Relaxed structures from a DFT study of Al substituting for Si at the (112)[1-10] symmetric tilt grain boundary in C11b MoSi2

They can include metastable forms and reference structures, such as a clean host or a free molecule. Learned potentials proposed many of the starting structures, and made any amorphous part.

A bicrystal and its third vector (AlMo56Si111), relaxed in r2SCAN:
168
Lattice="9.056 0 0 4.528 9.0347 -0.0017 0 -0.0052 28.204" pbc="T T T"
Mo 1.131 0.517 -0.001
Mo 5.659 0.517 -0.001
Mo 5.659 5.034 -0.001
Mo 10.187 5.034 -0.001
Si 3.395 4.014 1.131
Si 7.923 4.014 1.131
Si 7.923 8.532 1.131
Si 12.451 8.532 1.13
Si 5.659 2.734 1.343
Si 10.187 2.734 1.343
Si 5.659 7.252 1.343
Si 10.187 7.252 1.343
Mo 3.395 1.693 2.198
Mo 7.923 1.693 2.198
Mo 3.395 6.21 2.198
Mo 7.923 6.21 2.198
Si 1.131 0.558 2.747
Si 5.659 0.558 2.747
Si 5.659 5.075 2.747
Si 10.187 5.075 2.747
Si 3.395 3.955 3.557
Si 7.923 3.954 3.556
Si 7.923 8.472 3.556
Si 12.451 8.472 3.555
Mo 5.659 2.818 4.087
Mo 10.188 2.818 4.087
Mo 5.659 7.336 4.087
Mo 10.187 7.336 4.087
Si 3.395 1.698 4.744
Si 7.923 1.698 4.744
Si 3.395 6.216 4.743
Si 7.923 6.215 4.744
Si 1.131 0.55 5.413
Si 5.659 0.55 5.413
Si 5.66 5.065 5.412
Si 10.187 5.065 5.412
Mo 3.395 3.95 6.086
Mo 7.923 3.948 6.083
Mo 7.923 8.466 6.083
Mo 12.451 8.467 6.081
Si 5.659 2.828 6.709
Si 10.187 2.828 6.709
Si 5.66 7.345 6.704
Si 10.187 7.345 6.704
Si 3.395 1.682 7.397
Si 7.923 1.681 7.399
Si 3.395 6.2 7.393
Si 7.923 6.197 7.397
Mo 1.132 0.558 8.005
Mo 5.659 0.558 8.005
Mo 5.663 5.077 8.005
Mo 10.184 5.077 8.005
Si 3.395 3.967 8.704
Si 7.923 3.954 8.689
Si 7.923 8.478 8.693
Si 12.451 8.479 8.685
Si 5.646 2.809 9.374
Si 10.201 2.809 9.374
Si 5.661 7.33 9.356
Si 10.185 7.33 9.357
Mo 3.395 1.654 9.993
Mo 7.923 1.685 9.996
Mo 3.395 6.239 9.985
Mo 7.923 6.201 10.007
Si 1.128 0.55 10.546
Si 5.663 0.55 10.546
Si 5.652 5.072 10.54
Si 10.195 5.072 10.54
Al 3.395 3.983 11.376
Si 7.923 3.95 11.353
Si 7.923 8.465 11.355
Si 12.451 8.469 11.35
Mo 5.698 2.788 11.919
Mo 10.148 2.788 11.919
Mo 5.664 7.329 11.904
Mo 10.182 7.329 11.904
Si 3.395 1.787 12.743
Si 7.923 1.772 12.759
Si 3.395 6.298 12.761
Si 7.923 6.284 12.759
Si 1.134 0.484 12.971
Si 5.657 0.484 12.971
Si 5.63 4.996 12.958
Si 10.217 4.996 12.958
Mo 7.923 3.991 14.116
Mo 7.923 8.505 14.107
Mo 12.451 8.498 14.11
Mo 3.395 3.986 14.159
Si 1.131 0.487 15.233
Si 5.659 0.487 15.233
Si 5.667 5.003 15.227
Si 10.178 5.003 15.227
Si 3.395 1.765 15.448
Si 7.923 1.77 15.442
Si 7.923 6.287 15.441
Si 3.395 6.285 15.453
Mo 5.66 2.809 16.31
Mo 10.186 2.809 16.31
Mo 5.66 7.328 16.307
Mo 10.186 7.328 16.307
Si 7.923 3.945 16.85
Si 7.923 8.462 16.85
Si 3.395 3.947 16.85
Si 12.451 8.463 16.85
Si 1.131 0.549 17.659
Si 5.659 0.549 17.659
Si 5.658 5.066 17.657
Si 10.188 5.066 17.657
Mo 3.395 1.682 18.199
Mo 7.923 1.683 18.199
Mo 3.395 6.202 18.202
Mo 7.923 6.201 18.199
Si 5.659 2.804 18.847
Si 10.187 2.804 18.847
Si 5.659 7.321 18.847
Si 10.187 7.321 18.847
Si 3.395 3.954 19.515
Si 7.923 3.954 19.515
Si 7.923 8.471 19.515
Si 12.451 8.471 19.516
Mo 1.131 0.552 20.195
Mo 5.659 0.552 20.195
Mo 5.659 5.069 20.194
Mo 10.187 5.069 20.194
Si 3.395 1.673 20.808
Si 7.923 1.673 20.807
Si 3.395 6.191 20.807
Si 7.923 6.191 20.806
Si 5.659 2.821 21.501
Si 10.187 2.821 21.501
Si 5.659 7.338 21.501
Si 10.187 7.338 21.501
Mo 3.395 3.942 22.118
Mo 7.923 3.942 22.118
Mo 7.923 8.459 22.118
Mo 12.451 8.459 22.118
Si 1.131 0.54 22.792
Si 5.659 0.54 22.792
Si 5.659 5.058 22.792
Si 10.187 5.058 22.792
Si 3.395 1.69 23.461
Si 7.923 1.69 23.461
Si 3.395 6.207 23.461
Si 7.923 6.207 23.461
Mo 5.659 2.81 24.115
Mo 10.187 2.81 24.115
Mo 5.659 7.327 24.115
Mo 10.187 7.327 24.115
Si 3.395 3.945 24.649
Si 7.923 3.946 24.649
Si 7.923 8.463 24.649
Si 12.451 8.463 24.649
Si 1.131 0.549 25.458
Si 5.659 0.549 25.458
Si 5.659 5.066 25.458
Si 10.187 5.066 25.458
Mo 3.395 1.683 26.004
Mo 7.923 1.683 26.004
Mo 3.395 6.2 26.004
Mo 7.923 6.2 26.004
Si 5.659 2.725 26.862
Si 10.187 2.725 26.862
Si 5.659 7.242 26.862
Si 10.187 7.242 26.862
Si 3.395 4.006 27.075
Si 7.923 4.006 27.074
Si 7.923 8.523 27.074
Si 12.451 8.523 27.074

A bicrystal and its third vector (AlMo28Si55), relaxed in r2SCAN:
84
Lattice="4.528 4.5174 -0.0016 -4.528 4.5174 -0.0016 -0.0003 -0.01 28.2123" pbc="T T T"
Mo -3.396 5.041 -0.003
Mo 1.132 5.042 -0.002
Si -1.133 4.021 1.134
Si 3.395 4.021 1.133
Si 1.132 2.741 1.346
Si 1.131 7.258 1.346
Mo -1.132 1.7 2.198
Mo -1.132 6.217 2.195
Si -3.396 5.08 2.748
Si 1.132 5.08 2.75
Si -1.132 3.961 3.558
Si 3.396 3.961 3.559
Mo 1.133 2.824 4.085
Mo 1.132 7.341 4.085
Si -1.132 1.703 4.747
Si -1.131 6.22 4.744
Si -3.395 5.072 5.413
Si 1.132 5.072 5.414
Mo -1.131 3.953 6.079
Mo 3.397 3.953 6.084
Si 1.133 2.83 6.711
Si 1.133 7.348 6.711
Si -1.131 1.687 7.397
Si -1.131 6.201 7.397
Mo -3.394 5.078 7.999
Mo 1.133 5.078 8.001
Si -1.131 3.958 8.695
Si 3.397 3.966 8.707
Si 1.147 2.813 9.376
Si 1.12 7.33 9.377
Mo -1.131 1.711 9.973
Mo -1.131 6.169 9.992
Si -3.405 5.067 10.543
Si 1.144 5.067 10.545
Si -1.13 3.948 11.354
Al 3.397 3.978 11.381
Mo 1.099 2.781 11.926
Mo 1.168 7.298 11.927
Si -1.13 6.293 12.749
Si -1.13 1.777 12.769
Si -3.428 4.983 12.961
Si 1.168 4.983 12.962
Mo -1.131 3.982 14.125
Mo 3.397 3.973 14.172
Si -3.387 4.994 15.232
Si 1.123 4.994 15.234
Si -1.132 1.763 15.455
Si -1.132 6.272 15.451
Mo 1.133 2.802 16.32
Mo 1.132 7.319 16.32
Si -1.132 3.936 16.86
Si 3.396 3.94 16.857
Si -3.397 5.059 17.662
Si 1.134 5.059 17.664
Mo -1.132 1.676 18.217
Mo -1.132 6.193 18.21
Si 1.132 2.797 18.856
Si 1.132 7.315 18.856
Si -1.132 3.947 19.524
Si 3.396 3.947 19.523
Mo -3.396 5.063 20.203
Mo 1.131 5.063 20.205
Si -1.133 1.669 20.817
Si -1.133 6.185 20.813
Si 1.131 2.816 21.509
Si 1.131 7.333 21.509
Mo -1.133 3.937 22.13
Mo 3.395 3.937 22.129
Si -3.397 5.054 22.799
Si 1.131 5.054 22.8
Si -1.133 1.686 23.471
Si -1.133 6.203 23.468
Mo 1.131 2.806 24.124
Mo 1.131 7.323 24.125
Si -1.133 3.942 24.659
Si 3.395 3.942 24.658
Si -3.397 5.063 25.464
Si 1.131 5.062 25.466
Mo -1.133 1.68 26.015
Mo -1.133 6.197 26.012
Si 1.131 2.721 26.87
Si 1.131 7.239 26.87
Si -1.132 4.003 27.085
Si 3.396 4.003 27.083

A bicrystal and its third vector (AlMo14Si27), relaxed in r2SCAN:
42
Lattice="4.528 0 -0.0002 0 4.5174 -0.003 -0.0014 -0.0188 28.2346" pbc="T T T"
Si 3.392 4.026 1.132
Si 1.129 2.745 1.345
Mo 3.393 1.705 2.192
Si 1.129 0.566 2.749
Si 3.394 3.966 3.557
Mo 1.13 2.827 4.079
Si 3.394 1.704 4.744
Si 1.131 0.559 5.413
Mo 3.396 3.955 6.075
Si 1.132 2.829 6.718
Si 3.396 1.687 7.391
Mo 1.132 0.56 7.992
Si 3.396 3.957 8.714
Si 1.133 2.811 9.397
Mo 3.397 1.67 9.956
Si 1.133 0.54 10.547
Al 3.397 3.973 11.388
Mo 1.133 2.737 11.957
Si 3.396 1.772 12.765
Si 1.132 0.43 12.959
Mo 3.395 3.96 14.193
Si 1.13 0.457 15.243
Si 3.394 1.739 15.466
Mo 1.13 2.782 16.344
Si 3.394 3.923 16.873
Si 1.13 0.524 17.677
Mo 3.393 1.66 18.241
Si 1.129 2.783 18.875
Si 3.392 3.931 19.539
Mo 1.128 0.532 20.227
Si 3.392 1.657 20.834
Si 1.128 2.801 21.527
Mo 3.392 3.924 22.149
Si 1.128 0.525 22.82
Si 3.392 1.673 23.489
Mo 1.128 2.794 24.144
Si 3.391 3.93 24.678
Si 1.128 0.533 25.486
Mo 3.392 1.669 26.033
Si 1.128 2.709 26.891
Si 3.393 3.991 27.103
Mo 1.128 0.511 28.228
